Relaxed structures: Fm-3m Ag(110) on R-3m KLaTe2(0001)

10 cells of Ag(110) on 6 of KLaTe2(0001), with [3-32] along [1-210]; the film is strained by −0.5% and −2.5% in the plane and +1.8% along its normal. The learned potential PET-MAD placed the film on the substrate, for up to three pairs of terminations. DFT then relaxed up to 6 Å on each side of the interface, with the rest of the substrate held and the rest of the film rigid, and the same atoms of each slab alone.

The interface (Ag80K18La18Te36), relaxed in r2SCAN+rVV10:
152
Lattice="-9.3835 0 0 -2.3459 -12.1895 0 0 0 50.4" pbc="T T F"
K -9.412 -8.145 7.051
K -2.374 -4.082 7.051
K -4.72 -0.019 7.051
Te -7.024 -9.475 8.938
Te -9.37 -5.412 8.938
Te -2.333 -1.349 8.938
Te -2.362 -9.494 8.975
Te -4.708 -5.43 8.975
Te -7.054 -1.367 8.975
La -9.406 -10.85 10.743
La -4.673 -10.828 10.721
La -7.019 -6.765 10.721
La -2.369 -6.787 10.743
La -9.365 -2.702 10.721
La -4.714 -2.724 10.743
Te -9.383 -8.126 12.501
Te -4.692 -8.126 12.501
Te -7.038 -4.063 12.501
Te -2.346 -4.063 12.501
Te -4.692 0 12.501
Te 0 0 12.501
K -7.038 -9.481 14.765
K -2.346 -9.481 14.765
K -9.383 -5.418 14.765
K -4.692 -5.418 14.765
K -7.038 -1.354 14.765
K -2.346 -1.354 14.765
Te -9.383 -10.835 17.028
Te -4.692 -10.835 17.028
Te -7.038 -6.772 17.028
Te -2.346 -6.772 17.028
Te -9.383 -2.709 17.028
Te -4.692 -2.709 17.028
La -9.383 -8.126 18.808
La -4.692 -8.126 18.808
La -7.038 -4.063 18.808
La -2.346 -4.063 18.808
La -4.692 0 18.808
La 0 0 18.808
Te -7.038 -9.481 20.588
Te -2.346 -9.481 20.588
Te -9.383 -5.418 20.588
Te -4.692 -5.418 20.588
Te -7.038 -1.354 20.588
Te -2.346 -1.354 20.588
K -9.383 -10.835 22.851
K -4.692 -10.835 22.851
K -7.038 -6.772 22.851
K -2.346 -6.772 22.851
K -9.383 -2.709 22.851
K -4.692 -2.709 22.851
Te -9.383 -8.126 25.115
Te -4.692 -8.126 25.115
Te -7.038 -4.063 25.115
Te -2.346 -4.063 25.115
Te -4.692 0 25.115
Te 0 0 25.115
La -7.008 -9.472 26.911
La -2.351 -9.499 26.877
La -9.367 -5.401 26.92
La -4.708 -5.408 26.884
La -7.069 -1.375 26.926
La -2.329 -1.343 26.94
Te -2.405 -6.812 28.647
Te -9.409 -10.873 28.673
Te -4.62 -10.788 28.715
Te -6.975 -6.734 28.679
Te -4.732 -2.695 28.695
Te -9.39 -2.722 28.759
K -9.368 -8.095 30.425
K -6.947 -12.075 30.597
K -2.489 -4.204 30.603
Ag -3.896 -10.749 33.042
Ag -10.671 -12.012 33.092
Ag -2.225 -7.136 33.15
Ag -4.809 -5.926 33.117
Ag -7.381 -4.641 33.102
Ag -6.464 -9.483 33.163
Ag -9.939 -3.364 33.159
Ag -3.174 -2.194 33.217
Ag -5.782 -1.103 33.256
Ag -9.029 -8.329 33.379
Ag -5.989 -11.942 34.492
Ag -8.568 -10.806 34.511
Ag -11.178 -9.6 34.513
Ag -4.336 -8.337 34.522
Ag -9.5 -5.832 34.496
Ag -2.688 -4.672 34.469
Ag -5.271 -3.51 34.535
Ag -1.056 -0.954 34.517
Ag -6.904 -7.054 34.553
Ag -7.873 -2.24 34.58
Ag -10.673 -11.985 36.039
Ag -3.888 -10.758 36.026
Ag -6.466 -9.532 36.045
Ag -2.215 -7.111 36.031
Ag -4.786 -5.894 36.041
Ag -7.394 -4.663 36.046
Ag -9.989 -3.437 36.049
Ag -9.039 -8.323 36.12
Ag -3.168 -2.224 36.057
Ag -5.737 -1.02 36.08
Ag -5.98 -11.972 37.492
Ag -8.565 -10.769 37.498
Ag -11.155 -9.553 37.496
Ag -4.338 -8.325 37.492
Ag -6.913 -7.094 37.505
Ag -9.505 -5.875 37.495
Ag -2.698 -4.671 37.487
Ag -5.277 -3.458 37.5
Ag -7.864 -2.231 37.509
Ag -1.058 -1.002 37.495
Ag -10.675 -11.98 38.947
Ag -3.872 -10.761 38.947
Ag -6.453 -9.542 38.947
Ag -9.033 -8.323 38.947
Ag -2.23 -7.104 38.947
Ag -4.811 -5.886 38.947
Ag -7.391 -4.667 38.947
Ag -9.971 -3.448 38.947
Ag -3.168 -2.229 38.947
Ag -5.749 -1.01 38.947
Ag -5.984 -11.982 40.402
Ag -8.564 -10.763 40.402
Ag -11.145 -9.544 40.402
Ag -4.342 -8.325 40.402
Ag -6.922 -7.107 40.402
Ag -9.502 -5.888 40.402
Ag -2.7 -4.669 40.402
Ag -5.28 -3.45 40.402
Ag -7.86 -2.231 40.402
Ag -1.057 -1.012 40.402
Ag -10.676 -11.983 41.91
Ag -3.873 -10.764 41.91
Ag -6.453 -9.545 41.91
Ag -9.034 -8.326 41.91
Ag -2.231 -7.107 41.91
Ag -4.811 -5.888 41.91
Ag -7.392 -4.669 41.91
Ag -9.972 -3.45 41.91
Ag -3.169 -2.231 41.91
Ag -5.75 -1.012 41.91
Ag -5.987 -11.984 43.279
Ag -8.567 -10.765 43.279
Ag -11.147 -9.546 43.279
Ag -4.345 -8.327 43.279
Ag -6.925 -7.108 43.279
Ag -9.505 -5.889 43.279
Ag -2.702 -4.67 43.279
Ag -5.283 -3.451 43.279
Ag -7.863 -2.232 43.279
Ag -1.06 -1.014 43.279

The strained slab of Fm-3m Ag(110) alone (Ag80), relaxed in r2SCAN+rVV10:
80
Lattice="-9.3835 0 0 -2.3459 -12.1895 0 0 0 24" pbc="T T F"
Ag -10.675 -11.981 6.968
Ag -3.871 -10.76 6.968
Ag -6.45 -9.537 6.968
Ag -9.03 -8.319 6.968
Ag -2.228 -7.102 6.968
Ag -4.809 -5.884 6.968
Ag -7.389 -4.663 6.968
Ag -9.969 -3.441 6.969
Ag -3.165 -2.224 6.969
Ag -5.748 -1.009 6.968
Ag -5.983 -11.977 8.32
Ag -8.562 -10.759 8.316
Ag -11.142 -9.541 8.318
Ag -4.338 -8.321 8.321
Ag -6.92 -7.101 8.322
Ag -9.5 -5.881 8.319
Ag -2.697 -4.664 8.318
Ag -5.276 -3.446 8.319
Ag -7.857 -2.226 8.323
Ag -1.056 -1.006 8.324
Ag -10.672 -11.976 9.843
Ag -3.87 -10.758 9.843
Ag -6.451 -9.54 9.842
Ag -9.031 -8.322 9.842
Ag -2.227 -7.102 9.842
Ag -4.807 -5.883 9.843
Ag -7.388 -4.663 9.843
Ag -9.969 -3.446 9.843
Ag -3.166 -2.227 9.843
Ag -5.746 -1.007 9.843
Ag -5.981 -11.977 11.289
Ag -8.561 -10.758 11.289
Ag -11.142 -9.539 11.289
Ag -4.339 -8.32 11.289
Ag -6.919 -7.102 11.289
Ag -9.499 -5.883 11.288
Ag -2.697 -4.664 11.289
Ag -5.277 -3.445 11.289
Ag -7.858 -2.225 11.289
Ag -1.054 -1.007 11.289
Ag -10.673 -11.977 12.74
Ag -3.87 -10.759 12.74
Ag -6.45 -9.54 12.74
Ag -9.03 -8.321 12.74
Ag -2.228 -7.102 12.74
Ag -4.808 -5.883 12.74
Ag -7.388 -4.664 12.74
Ag -9.969 -3.445 12.74
Ag -3.166 -2.226 12.74
Ag -5.746 -1.007 12.74
Ag -5.981 -11.98 14.194
Ag -8.562 -10.761 14.194
Ag -11.142 -9.542 14.194
Ag -4.339 -8.323 14.194
Ag -6.919 -7.104 14.194
Ag -9.5 -5.885 14.194
Ag -2.697 -4.666 14.194
Ag -5.277 -3.447 14.194
Ag -7.858 -2.228 14.194
Ag -1.055 -1.009 14.194
Ag -10.673 -11.98 15.703
Ag -3.87 -10.761 15.703
Ag -6.451 -9.542 15.703
Ag -9.031 -8.323 15.703
Ag -2.228 -7.104 15.703
Ag -4.809 -5.885 15.703
Ag -7.389 -4.666 15.703
Ag -9.97 -3.447 15.703
Ag -3.167 -2.228 15.703
Ag -5.747 -1.01 15.703
Ag -5.984 -11.981 17.072
Ag -8.565 -10.762 17.072
Ag -11.145 -9.543 17.072
Ag -4.342 -8.325 17.072
Ag -6.922 -7.106 17.072
Ag -9.503 -5.887 17.072
Ag -2.7 -4.668 17.072
Ag -5.28 -3.449 17.072
Ag -7.861 -2.23 17.072
Ag -1.058 -1.011 17.072
